Relaxed surfaces of AlW2 (I4/mmm)

Miller indices refer to the conventional cell with roughly a = 3.1 Å, c = 9.5 Å. A slab's termination, or an adsorbate's site, needn't be the most stable one. Unless it was free, the lattice is the bulk crystal's, which may come from another functional.

A (001) slab (4 Al and 8 W atoms), relaxed in r2SCAN with the first 6 atoms held:
12
Lattice="3.2608 0 0 0 3.2608 0 0 0 30.7579" pbc="T T F"
Al 1.63 1.63 11.758
W 0 0 13.292
W 1.63 1.63 14.612
Al 0 0 16.146
W 1.63 1.63 17.68
W 0 0 19
Al 0 0 7.497
W 1.63 1.63 8.867
W 0 0 10.29
Al 1.63 1.63 20.505
W 0 0 22.097
W 1.63 1.63 23.255

A (105) slab (20 Al and 40 W atoms), relaxed in r2SCAN:
60
Lattice="3.2608 0 0 0 18.516 0 0 0 30.1951" pbc="T T F"
Al 0 0.166 7.481
W 1.63 2.24 8.122
W 0 11.581 8.124
W 0 4.304 8.579
W 1.63 13.553 8.58
Al 1.63 6.508 8.704
Al 0 15.782 8.656
W 0 8.553 9.513
W 1.63 17.8 9.472
W 1.63 10.66 9.866
W 0 1.417 9.983
Al 1.63 3.472 10.567
Al 0 12.708 10.577
W 0 5.606 10.899
W 1.63 14.873 10.89
W 1.63 7.743 11.355
W 0 16.982 11.373
Al 1.63 0.582 12.046
Al 0 9.895 12.018
W 0 2.789 12.631
W 1.63 12.06 12.627
W 1.63 4.865 12.944
W 0 14.127 12.944
Al 0 7.027 13.49
Al 1.63 16.287 13.48
W 1.63 9.196 14.135
W 0 18.458 14.155
W 1.63 1.997 14.558
W 0 11.245 14.551
Al 0 4.164 15.095
Al 1.63 13.413 15.1
W 1.63 6.332 15.644
W 0 15.58 15.637
W 1.63 17.635 16.04
W 0 8.381 16.06
Al 0 1.29 16.715
Al 1.63 10.55 16.705
W 1.63 3.45 17.251
W 0 12.712 17.251
W 0 5.517 17.568
W 1.63 14.788 17.564
Al 0 16.995 18.149
Al 1.63 7.682 18.177
W 1.63 0.595 18.822
W 0 9.834 18.84
W 0 2.704 19.305
W 1.63 11.971 19.296
Al 1.63 4.868 19.618
Al 0 14.105 19.628
W 1.63 16.16 20.212
W 0 6.917 20.329
W 1.63 9.024 20.682
W 0 18.292 20.724
Al 1.63 1.795 21.54
Al 0 11.069 21.491
W 0 4.024 21.615
W 1.63 13.273 21.616
W 1.63 5.996 22.071
W 0 15.337 22.073
Al 1.63 17.411 22.714
